Relaxed structures from a DFT study of these cases:
- the reaction MoOCl4 → MoOCl3* + Cl* on bare TiN(100)
- MoOCl4 adsorbed on bare TiN(100)

They can include metastable forms and reference structures, such as a clean host or a free molecule. Learned potentials proposed many of the starting structures, and made any amorphous part.

A slab (Cl4MoN52OTi52), relaxed in r2SCAN+rVV10 with the first 52 atoms held:
110
Lattice="10.77 0 0 0 10.77 0 0 0 25" pbc="T T F"
N 0 0 6
Ti 2.071 0.414 6
N 4.142 0.828 6
Ti 6.214 1.243 6
N 8.285 1.657 6
Ti 10.356 2.071 6
N 1.657 2.485 6
Ti 3.728 2.9 6
N 5.799 3.314 6
Ti 7.87 3.728 6
N 9.942 4.142 6
Ti 1.243 4.557 6
N 3.314 4.971 6
Ti 5.385 5.385 6
N 7.456 5.799 6
Ti 9.527 6.214 6
N 0.828 6.628 6
Ti 2.9 7.042 6
N 4.971 7.456 6
Ti 7.042 7.87 6
N 9.113 8.285 6
Ti 0.414 8.699 6
N 2.485 9.113 6
Ti 4.557 9.527 6
N 6.628 9.942 6
Ti 8.699 10.356 6
Ti 0 0 8.112
N 2.071 0.414 8.112
Ti 4.142 0.828 8.112
N 6.214 1.243 8.112
Ti 8.285 1.657 8.112
N 10.356 2.071 8.112
Ti 1.657 2.485 8.112
N 3.728 2.9 8.112
Ti 5.799 3.314 8.112
N 7.87 3.728 8.112
Ti 9.942 4.142 8.112
N 1.243 4.557 8.112
Ti 3.314 4.971 8.112
N 5.385 5.385 8.112
Ti 7.456 5.799 8.112
N 9.527 6.214 8.112
Ti 0.828 6.628 8.112
N 2.9 7.042 8.112
Ti 4.971 7.456 8.112
N 7.042 7.87 8.112
Ti 9.113 8.285 8.112
N 0.414 8.699 8.112
Ti 2.485 9.113 8.112
N 4.557 9.527 8.112
Ti 6.628 9.942 8.112
N 8.699 10.356 8.112
N 0.002 0 10.248
Ti 2.042 0.38 10.216
N 4.138 0.825 10.241
Ti 6.222 1.246 10.227
N 8.29 1.654 10.243
Ti 10.362 2.042 10.219
N 1.657 2.483 10.247
Ti 3.729 2.892 10.226
N 5.8 3.313 10.236
Ti 7.872 3.735 10.227
Ti 1.236 4.58 10.226
N 3.308 4.974 10.243
Ti 5.375 5.38 10.227
N 7.46 5.801 10.24
Ti 9.552 6.247 10.222
Ti 2.86 7.059 10.221
N 4.966 7.453 10.242
Ti 7.059 7.872 10.211
Ti 4.541 9.526 10.21
N 6.635 9.943 10.243
Ti 8.744 10.341 10.215
N 9.942 4.144 10.25
N 0.826 6.633 10.277
N 9.118 8.286 10.27
N 2.481 9.111 10.269
Ti 0.412 8.702 10.357
Ti 4.159 0.839 12.23
Ti 8.279 1.666 12.235
Ti 1.66 2.478 12.234
Ti 5.8 3.314 12.237
Ti 9.94 4.148 12.236
Ti 3.317 4.96 12.236
Ti 7.44 5.786 12.23
Ti 4.975 7.448 12.225
Ti 6.624 9.948 12.225
N 2.088 0.436 12.317
N 10.354 2.086 12.348
N 1.248 4.521 12.323
N 9.516 6.194 12.327
N 2.916 7.028 12.323
N 7.012 7.864 12.308
N 4.587 9.53 12.308
N 8.675 10.369 12.315
N 6.216 1.24 12.385
N 3.726 2.897 12.383
N 7.872 3.728 12.383
N 5.383 5.385 12.384
Ti 9.087 8.268 12.426
N 0.41 8.72 12.365
Ti 2.517 9.114 12.425
Ti 0.828 6.634 12.487
Ti 10.765 0.009 12.598
O 0.015 10.67 14.41
Mo 0.396 8.783 14.521
Cl 8.811 8.245 14.798
Cl 2.779 9.196 14.798
Cl 0.887 6.342 14.869
Cl 0.355 8.99 16.875

A slab (Cl4MoN52OTi52), relaxed in r2SCAN+rVV10 with the first 52 atoms held:
110
Lattice="10.77 0 0 0 10.77 0 0 0 25" pbc="T T F"
N 0 0 6
Ti 2.071 0.414 6
N 4.142 0.828 6
Ti 6.214 1.243 6
N 8.285 1.657 6
Ti 10.356 2.071 6
N 1.657 2.485 6
Ti 3.728 2.9 6
N 5.799 3.314 6
Ti 7.87 3.728 6
N 9.942 4.142 6
Ti 1.243 4.557 6
N 3.314 4.971 6
Ti 5.385 5.385 6
N 7.456 5.799 6
Ti 9.527 6.214 6
N 0.828 6.628 6
Ti 2.9 7.042 6
N 4.971 7.456 6
Ti 7.042 7.87 6
N 9.113 8.285 6
Ti 0.414 8.699 6
N 2.485 9.113 6
Ti 4.557 9.527 6
N 6.628 9.942 6
Ti 8.699 10.356 6
Ti 0 0 8.112
N 2.071 0.414 8.112
Ti 4.142 0.828 8.112
N 6.214 1.243 8.112
Ti 8.285 1.657 8.112
N 10.356 2.071 8.112
Ti 1.657 2.485 8.112
N 3.728 2.9 8.112
Ti 5.799 3.314 8.112
N 7.87 3.728 8.112
Ti 9.942 4.142 8.112
N 1.243 4.557 8.112
Ti 3.314 4.971 8.112
N 5.385 5.385 8.112
Ti 7.456 5.799 8.112
N 9.527 6.214 8.112
Ti 0.828 6.628 8.112
N 2.9 7.042 8.112
Ti 4.971 7.456 8.112
N 7.042 7.87 8.112
Ti 9.113 8.285 8.112
N 0.414 8.699 8.112
Ti 2.485 9.113 8.112
N 4.557 9.527 8.112
Ti 6.628 9.942 8.112
N 8.699 10.356 8.112
N 0.001 0.001 10.237
Ti 2.068 0.423 10.227
N 4.141 0.835 10.243
Ti 6.212 1.26 10.211
N 8.283 1.661 10.24
Ti 10.349 2.073 10.228
N 1.66 2.49 10.242
Ti 3.743 2.945 10.215
Ti 7.837 3.753 10.222
N 9.941 4.142 10.25
Ti 1.273 4.564 10.219
N 3.314 4.972 10.247
Ti 9.504 6.207 10.225
N 0.831 6.628 10.247
Ti 2.934 7.013 10.215
Ti 7.026 7.83 10.22
N 9.11 8.28 10.242
Ti 0.422 8.7 10.227
N 2.489 9.109 10.241
Ti 4.559 9.511 10.21
N 6.631 9.937 10.241
Ti 8.704 10.346 10.227
N 5.798 3.318 10.269
N 7.45 5.796 10.278
N 4.973 7.452 10.27
Ti 5.381 5.384 10.354
Ti 0 0.001 12.237
Ti 4.137 0.825 12.225
Ti 8.299 1.641 12.23
Ti 1.648 2.48 12.235
Ti 9.935 4.141 12.237
Ti 0.836 6.631 12.233
Ti 9.124 8.288 12.236
Ti 2.475 9.13 12.23
Ti 6.636 9.947 12.224
N 6.22 1.213 12.308
N 3.715 2.876 12.316
N 7.891 3.717 12.326
N 1.229 4.555 12.349
N 9.562 6.219 12.322
N 2.878 7.059 12.317
N 7.057 7.887 12.323
N 4.554 9.558 12.308
N 2.074 0.417 12.385
N 10.357 2.074 12.383
Ti 5.817 3.288 12.425
N 5.365 5.381 12.363
Ti 4.972 7.486 12.426
N 0.417 8.697 12.384
N 8.699 10.354 12.384
Ti 7.451 5.8 12.487
Ti 3.306 4.967 12.596
O 3.424 4.989 14.408
Mo 5.308 5.371 14.52
Cl 5.847 3.014 14.798
Cl 4.894 7.754 14.798
Cl 7.747 5.86 14.868
Cl 5.104 5.33 16.875

A slab (Cl4MoN52OTi52), relaxed in r2SCAN+rVV10 with the first 52 atoms held:
110
Lattice="10.77 0 0 0 10.77 0 0 0 25" pbc="T T F"
N 0 0 6
Ti 2.071 0.414 6
N 4.142 0.828 6
Ti 6.214 1.243 6
N 8.285 1.657 6
Ti 10.356 2.071 6
N 1.657 2.485 6
Ti 3.728 2.9 6
N 5.799 3.314 6
Ti 7.87 3.728 6
N 9.942 4.142 6
Ti 1.243 4.557 6
N 3.314 4.971 6
Ti 5.385 5.385 6
N 7.456 5.799 6
Ti 9.527 6.214 6
N 0.828 6.628 6
Ti 2.9 7.042 6
N 4.971 7.456 6
Ti 7.042 7.87 6
N 9.113 8.285 6
Ti 0.414 8.699 6
N 2.485 9.113 6
Ti 4.557 9.527 6
N 6.628 9.942 6
Ti 8.699 10.356 6
Ti 0 0 8.112
N 2.071 0.414 8.112
Ti 4.142 0.828 8.112
N 6.214 1.243 8.112
Ti 8.285 1.657 8.112
N 10.356 2.071 8.112
Ti 1.657 2.485 8.112
N 3.728 2.9 8.112
Ti 5.799 3.314 8.112
N 7.87 3.728 8.112
Ti 9.942 4.142 8.112
N 1.243 4.557 8.112
Ti 3.314 4.971 8.112
N 5.385 5.385 8.112
Ti 7.456 5.799 8.112
N 9.527 6.214 8.112
Ti 0.828 6.628 8.112
N 2.9 7.042 8.112
Ti 4.971 7.456 8.112
N 7.042 7.87 8.112
Ti 9.113 8.285 8.112
N 0.414 8.699 8.112
Ti 2.485 9.113 8.112
N 4.557 9.527 8.112
Ti 6.628 9.942 8.112
N 8.699 10.356 8.112
Ti 2.05 0.41 10.225
N 4.144 0.829 10.242
Ti 6.241 1.228 10.225
Ti 10.342 2.042 10.226
N 1.654 2.483 10.241
Ti 3.734 2.9 10.224
N 5.803 3.311 10.241
Ti 7.874 3.708 10.225
N 9.942 4.14 10.243
Ti 1.245 4.552 10.224
N 3.315 4.971 10.238
Ti 5.385 5.391 10.224
N 7.456 5.801 10.243
Ti 9.521 6.235 10.225
N 0.825 6.63 10.241
Ti 2.893 7.041 10.225
N 4.973 7.459 10.241
Ti 7.057 7.897 10.225
Ti 0.387 8.713 10.225
N 2.484 9.113 10.243
Ti 4.578 9.533 10.225
N 8.288 1.65 10.261
N 9.11 8.293 10.261
N 6.635 9.945 10.261
Ti 8.7 10.356 10.329
N 10.763 10.766 10.261
Ti 4.138 0.833 12.234
Ti 1.66 2.49 12.236
Ti 5.794 3.317 12.237
Ti 9.945 4.147 12.234
Ti 3.315 4.97 12.237
Ti 7.452 5.795 12.234
Ti 0.833 6.624 12.237
Ti 4.968 7.453 12.236
Ti 2.489 9.109 12.234
N 2.095 0.42 12.337
N 6.195 1.257 12.32
N 10.37 2.091 12.32
N 7.866 3.751 12.337
N 9.532 6.19 12.338
N 7.027 7.852 12.32
N 0.433 8.685 12.32
N 4.533 9.523 12.337
Ti 0.027 0.003 12.36
Ti 8.281 1.686 12.361
N 3.729 2.902 12.382
N 1.244 4.555 12.381
N 5.383 5.386 12.382
N 2.898 7.041 12.382
Ti 9.116 8.257 12.361
Ti 6.6 9.939 12.361
N 8.699 10.356 12.5
Cl 0.292 0.058 14.838
Cl 8.227 1.952 14.839
Cl 9.169 7.993 14.838
Cl 6.334 9.886 14.839
Mo 8.698 10.357 15.23
O 8.698 10.357 16.874

A slab (Cl4MoN52OTi52), relaxed in r2SCAN+rVV10 with the first 52 atoms held:
110
Lattice="10.77 0 0 0 10.77 0 0 0 25" pbc="T T F"
N 0 0 6
Ti 2.071 0.414 6
N 4.142 0.828 6
Ti 6.214 1.243 6
N 8.285 1.657 6
Ti 10.356 2.071 6
N 1.657 2.485 6
Ti 3.728 2.9 6
N 5.799 3.314 6
Ti 7.87 3.728 6
N 9.942 4.142 6
Ti 1.243 4.557 6
N 3.314 4.971 6
Ti 5.385 5.385 6
N 7.456 5.799 6
Ti 9.527 6.214 6
N 0.828 6.628 6
Ti 2.9 7.042 6
N 4.971 7.456 6
Ti 7.042 7.87 6
N 9.113 8.285 6
Ti 0.414 8.699 6
N 2.485 9.113 6
Ti 4.557 9.527 6
N 6.628 9.942 6
Ti 8.699 10.356 6
Ti 0 0 8.112
N 2.071 0.414 8.112
Ti 4.142 0.828 8.112
N 6.214 1.243 8.112
Ti 8.285 1.657 8.112
N 10.356 2.071 8.112
Ti 1.657 2.485 8.112
N 3.728 2.9 8.112
Ti 5.799 3.314 8.112
N 7.87 3.728 8.112
Ti 9.942 4.142 8.112
N 1.243 4.557 8.112
Ti 3.314 4.971 8.112
N 5.385 5.385 8.112
Ti 7.456 5.799 8.112
N 9.527 6.214 8.112
Ti 0.828 6.628 8.112
N 2.9 7.042 8.112
Ti 4.971 7.456 8.112
N 7.042 7.87 8.112
Ti 9.113 8.285 8.112
N 0.414 8.699 8.112
Ti 2.485 9.113 8.112
N 4.557 9.527 8.112
Ti 6.628 9.942 8.112
N 8.699 10.356 8.112
N 10.767 0.002 10.241
Ti 2.065 0.415 10.224
N 4.144 0.831 10.241
Ti 6.227 1.271 10.224
Ti 10.327 2.086 10.225
N 1.655 2.486 10.243
Ti 3.749 2.903 10.225
Ti 1.222 4.553 10.225
N 3.316 4.97 10.243
Ti 5.414 5.37 10.225
Ti 9.513 6.184 10.223
N 0.825 6.625 10.241
Ti 2.905 7.042 10.225
N 4.974 7.453 10.241
Ti 7.046 7.849 10.225
N 9.113 8.283 10.243
Ti 0.416 8.693 10.224
N 2.486 9.114 10.237
Ti 4.557 9.533 10.224
N 6.629 9.943 10.243
Ti 8.695 10.377 10.225
N 8.28 1.665 10.261
N 5.806 3.317 10.261
Ti 7.869 3.729 10.336
N 9.934 4.138 10.261
N 7.46 5.793 10.261
Ti 4.139 0.822 12.236
Ti 1.66 2.48 12.234
Ti 3.309 4.975 12.234
Ti 0.832 6.634 12.236
Ti 4.966 7.46 12.237
Ti 9.117 8.288 12.234
Ti 2.486 9.113 12.236
Ti 6.624 9.937 12.233
Ti 0.005 10.764 12.236
N 6.2 1.224 12.319
N 10.374 2.057 12.319
N 3.704 2.895 12.336
N 1.267 4.561 12.336
N 5.366 5.4 12.32
N 9.541 6.232 12.32
N 7.038 7.894 12.336
N 8.704 10.332 12.336
N 2.069 0.413 12.382
Ti 8.289 1.63 12.362
Ti 5.77 3.311 12.363
Ti 9.97 4.147 12.362
Ti 7.453 5.828 12.362
N 2.901 7.043 12.382
N 0.416 8.697 12.382
N 4.555 9.529 12.381
N 7.87 3.728 12.51
Cl 8.343 1.359 14.836
Cl 5.501 3.255 14.836
Cl 10.239 4.201 14.836
Cl 7.397 6.097 14.836
Mo 7.87 3.728 15.206
O 7.87 3.729 16.851

A slab (Cl4MoN52OTi52), relaxed in r2SCAN+rVV10 with the first 52 atoms held:
110
Lattice="10.77 0 0 0 10.77 0 0 0 25" pbc="T T F"
N 0 0 6
Ti 2.071 0.414 6
N 4.142 0.828 6
Ti 6.214 1.243 6
N 8.285 1.657 6
Ti 10.356 2.071 6
N 1.657 2.485 6
Ti 3.728 2.9 6
N 5.799 3.314 6
Ti 7.87 3.728 6
N 9.942 4.142 6
Ti 1.243 4.557 6
N 3.314 4.971 6
Ti 5.385 5.385 6
N 7.456 5.799 6
Ti 9.527 6.214 6
N 0.828 6.628 6
Ti 2.9 7.042 6
N 4.971 7.456 6
Ti 7.042 7.87 6
N 9.113 8.285 6
Ti 0.414 8.699 6
N 2.485 9.113 6
Ti 4.557 9.527 6
N 6.628 9.942 6
Ti 8.699 10.356 6
Ti 0 0 8.112
N 2.071 0.414 8.112
Ti 4.142 0.828 8.112
N 6.214 1.243 8.112
Ti 8.285 1.657 8.112
N 10.356 2.071 8.112
Ti 1.657 2.485 8.112
N 3.728 2.9 8.112
Ti 5.799 3.314 8.112
N 7.87 3.728 8.112
Ti 9.942 4.142 8.112
N 1.243 4.557 8.112
Ti 3.314 4.971 8.112
N 5.385 5.385 8.112
Ti 7.456 5.799 8.112
N 9.527 6.214 8.112
Ti 0.828 6.628 8.112
N 2.9 7.042 8.112
Ti 4.971 7.456 8.112
N 7.042 7.87 8.112
Ti 9.113 8.285 8.112
N 0.414 8.699 8.112
Ti 2.485 9.113 8.112
N 4.557 9.527 8.112
Ti 6.628 9.942 8.112
N 8.699 10.356 8.112
Ti 2.078 0.413 10.228
N 4.144 0.825 10.24
Ti 6.215 1.226 10.211
N 8.286 1.65 10.243
Ti 10.359 2.062 10.227
N 1.656 2.485 10.236
Ti 3.723 2.91 10.227
N 5.796 3.319 10.241
Ti 7.869 3.745 10.21
N 9.938 4.147 10.241
Ti 1.235 4.556 10.227
N 3.317 4.976 10.242
Ti 5.401 5.425 10.22
Ti 9.493 6.243 10.215
N 0.826 6.627 10.247
Ti 2.923 7.048 10.225
N 9.113 8.283 10.247
Ti 0.385 8.692 10.219
N 2.486 9.113 10.25
Ti 4.59 9.503 10.222
Ti 8.684 10.311 10.215
N 10.767 10.765 10.243
N 7.454 5.804 10.27
N 4.976 7.459 10.278
N 6.629 9.937 10.27
Ti 7.045 7.871 10.356
Ti 0.009 0.006 12.235
Ti 4.128 0.844 12.23
Ti 8.291 1.661 12.225
Ti 1.657 2.485 12.237
Ti 5.791 3.309 12.224
Ti 9.953 4.126 12.23
Ti 3.303 4.967 12.236
Ti 0.822 6.625 12.234
Ti 2.492 9.115 12.236
N 6.207 1.273 12.308
N 7.873 3.697 12.307
N 5.371 5.368 12.323
N 9.549 6.196 12.317
N 2.865 7.037 12.323
N 0.429 8.7 12.348
N 4.536 9.539 12.327
N 8.712 10.38 12.316
N 2.07 0.412 12.383
N 10.353 2.068 12.385
N 3.728 2.901 12.384
N 1.24 4.558 12.384
Ti 7.456 5.769 12.426
N 7.062 7.875 12.364
Ti 6.61 9.969 12.425
Ti 4.973 7.455 12.484
Ti 9.121 8.289 12.592
O 9.008 8.268 14.408
Mo 7.128 7.887 14.522
Cl 7.538 5.504 14.799
Cl 6.585 10.243 14.798
Cl 4.685 7.395 14.868
Cl 7.333 7.928 16.875

A slab (Cl4MoN52OTi52), relaxed in r2SCAN+rVV10 with the first 52 atoms held:
110
Lattice="10.77 0 0 0 10.77 0 0 0 25" pbc="T T F"
N 0 0 6
Ti 2.071 0.414 6
N 4.142 0.828 6
Ti 6.214 1.243 6
N 8.285 1.657 6
Ti 10.356 2.071 6
N 1.657 2.485 6
Ti 3.728 2.9 6
N 5.799 3.314 6
Ti 7.87 3.728 6
N 9.942 4.142 6
Ti 1.243 4.557 6
N 3.314 4.971 6
Ti 5.385 5.385 6
N 7.456 5.799 6
Ti 9.527 6.214 6
N 0.828 6.628 6
Ti 2.9 7.042 6
N 4.971 7.456 6
Ti 7.042 7.87 6
N 9.113 8.285 6
Ti 0.414 8.699 6
N 2.485 9.113 6
Ti 4.557 9.527 6
N 6.628 9.942 6
Ti 8.699 10.356 6
Ti 0 0 8.112
N 2.071 0.414 8.112
Ti 4.142 0.828 8.112
N 6.214 1.243 8.112
Ti 8.285 1.657 8.112
N 10.356 2.071 8.112
Ti 1.657 2.485 8.112
N 3.728 2.9 8.112
Ti 5.799 3.314 8.112
N 7.87 3.728 8.112
Ti 9.942 4.142 8.112
N 1.243 4.557 8.112
Ti 3.314 4.971 8.112
N 5.385 5.385 8.112
Ti 7.456 5.799 8.112
N 9.527 6.214 8.112
Ti 0.828 6.628 8.112
N 2.9 7.042 8.112
Ti 4.971 7.456 8.112
N 7.042 7.87 8.112
Ti 9.113 8.285 8.112
N 0.414 8.699 8.112
Ti 2.485 9.113 8.112
N 4.557 9.527 8.112
Ti 6.628 9.942 8.112
N 8.699 10.356 8.112
N 10.767 0.005 10.242
Ti 2.07 0.431 10.211
N 4.139 0.833 10.241
Ti 6.205 1.242 10.227
N 8.287 1.662 10.243
Ti 10.372 2.112 10.22
Ti 3.694 2.93 10.215
N 5.797 3.313 10.247
Ti 7.894 3.735 10.225
N 3.314 4.969 10.246
Ti 5.355 5.378 10.219
Ti 9.56 6.189 10.222
Ti 2.885 6.996 10.216
N 4.968 7.451 10.242
Ti 7.048 7.869 10.228
N 9.114 8.281 10.24
Ti 0.416 8.682 10.211
N 2.487 9.106 10.243
Ti 4.56 9.519 10.226
N 6.627 9.941 10.236
Ti 8.694 10.366 10.227
N 1.654 2.49 10.269
N 9.948 4.145 10.278
N 7.457 5.799 10.25
N 0.83 6.624 10.269
Ti 1.245 4.557 10.352
Ti 4.152 0.812 12.23
Ti 8.273 1.654 12.236
Ti 5.792 3.308 12.234
Ti 7.464 5.8 12.237
Ti 4.98 7.464 12.235
Ti 9.098 8.302 12.231
Ti 2.491 9.116 12.225
Ti 6.628 9.942 12.237
Ti 10.763 10.764 12.224
N 2.074 0.384 12.307
N 10.341 2.055 12.321
N 3.75 2.883 12.318
N 7.834 3.723 12.322
N 5.397 5.386 12.35
N 9.507 6.224 12.325
N 2.913 7.066 12.317
N 0.408 8.728 12.308
N 6.21 1.245 12.384
Ti 1.655 2.459 12.426
N 1.266 4.563 12.36
Ti 0.809 6.654 12.423
N 7.041 7.868 12.383
N 4.554 9.524 12.384
N 8.699 10.358 12.384
Ti 9.949 4.141 12.493
Ti 3.328 4.977 12.609
O 3.195 4.952 14.408
Mo 1.299 4.562 14.517
Cl 1.728 2.184 14.796
Cl 0.773 6.924 14.796
Cl 9.638 4.074 14.869
Cl 1.502 4.604 16.872

A slab (Cl4MoN52OTi52, net moment 1.3 μB), relaxed in r2SCAN+rVV10 with the first 52 atoms held:
110
Lattice="10.77 0 0 0 10.77 0 0 0 25" pbc="T T F"
N 0 0 6
Ti 2.071 0.414 6
N 4.142 0.828 6
Ti 6.214 1.243 6
N 8.285 1.657 6
Ti 10.356 2.071 6
N 1.657 2.485 6
Ti 3.728 2.9 6
N 5.799 3.314 6
Ti 7.87 3.728 6
N 9.942 4.142 6
Ti 1.243 4.557 6
N 3.314 4.971 6
Ti 5.385 5.385 6
N 7.456 5.799 6
Ti 9.527 6.214 6
N 0.828 6.628 6
Ti 2.9 7.042 6
N 4.971 7.456 6
Ti 7.042 7.87 6
N 9.113 8.285 6
Ti 0.414 8.699 6
N 2.485 9.113 6
Ti 4.557 9.527 6
N 6.628 9.942 6
Ti 8.699 10.356 6
Ti 0 0 8.112
N 2.071 0.414 8.112
Ti 4.142 0.828 8.112
N 6.214 1.243 8.112
Ti 8.285 1.657 8.112
N 10.356 2.071 8.112
Ti 1.657 2.485 8.112
N 3.728 2.9 8.112
Ti 5.799 3.314 8.112
N 7.87 3.728 8.112
Ti 9.942 4.142 8.112
N 1.243 4.557 8.112
Ti 3.314 4.971 8.112
N 5.385 5.385 8.112
Ti 7.456 5.799 8.112
N 9.527 6.214 8.112
Ti 0.828 6.628 8.112
N 2.9 7.042 8.112
Ti 4.971 7.456 8.112
N 7.042 7.87 8.112
Ti 9.113 8.285 8.112
N 0.414 8.699 8.112
Ti 2.485 9.113 8.112
N 4.557 9.527 8.112
Ti 6.628 9.942 8.112
N 8.699 10.356 8.112
N 0 0.001 10.235
Ti 2.068 0.422 10.223
N 4.14 0.835 10.244
Ti 6.211 1.262 10.214
N 8.282 1.66 10.24
Ti 10.348 2.072 10.225
N 1.659 2.489 10.239
Ti 3.742 2.95 10.221
Ti 7.837 3.748 10.226
N 9.941 4.143 10.248
Ti 1.273 4.563 10.213
Ti 9.501 6.207 10.227
N 0.829 6.628 10.242
Ti 2.936 7.008 10.22
Ti 7.024 7.834 10.224
N 9.11 8.281 10.241
Ti 0.422 8.702 10.223
N 2.489 9.107 10.242
Ti 4.557 9.506 10.213
N 6.628 9.937 10.241
Ti 8.703 10.347 10.224
N 5.797 3.32 10.267
N 3.318 4.973 10.255
N 7.448 5.796 10.275
N 4.974 7.45 10.267
Ti 5.384 5.384 10.377
Ti 10.769 0 12.236
Ti 4.137 0.818 12.227
Ti 8.296 1.646 12.232
Ti 1.651 2.471 12.231
Ti 9.94 4.134 12.236
Ti 0.822 6.64 12.228
Ti 9.119 8.294 12.236
Ti 2.474 9.128 12.231
Ti 6.635 9.948 12.226
N 6.219 1.211 12.313
N 3.71 2.877 12.314
N 7.891 3.716 12.329
N 9.564 6.221 12.328
N 2.874 7.056 12.314
N 7.056 7.888 12.325
N 4.549 9.559 12.314
N 2.069 0.416 12.381
N 10.355 2.069 12.381
Ti 5.811 3.27 12.405
N 1.227 4.552 12.351
N 5.371 5.382 12.434
Ti 7.51 5.809 12.431
Ti 4.966 7.502 12.405
N 0.416 8.7 12.379
N 8.7 10.355 12.381
Ti 3.244 4.958 12.66
O 3.405 4.987 14.402
Mo 5.358 5.38 14.636
Cl 5.848 2.986 14.801
Cl 7.794 5.868 14.849
Cl 4.887 7.779 14.801
Cl 5.158 5.341 16.957
